Relaxed crystal structures

Fe5Rh3 (Im-3m), relaxed in r2SCAN:
{"group": "Im-3m", "cell": {"a": 5.932}, "sites": [["Fe", "2a", 0, 0, 0], ["Fe", "8c", 0.25, 0.25, 0.25], ["Rh", "6b", 0, 0.5, 0.5]]}

Ti6Fe5Rh (Cmmm), relaxed in r2SCAN:
{"group": "Cmmm", "cell": {"a": 4.232, "b": 12.685, "c": 5.982}, "sites": [["Ti", "4k", 0, 0, 0.2417], ["Ti", "8n", 0, 0.3298, 0.2471], ["Fe", "2b", 0.5, 0, 0], ["Fe", "4i", 0, 0.1662, 0], ["Fe", "4j", 0, 0.1665, 0.5], ["Rh", "2c", 0.5, 0, 0.5]]}
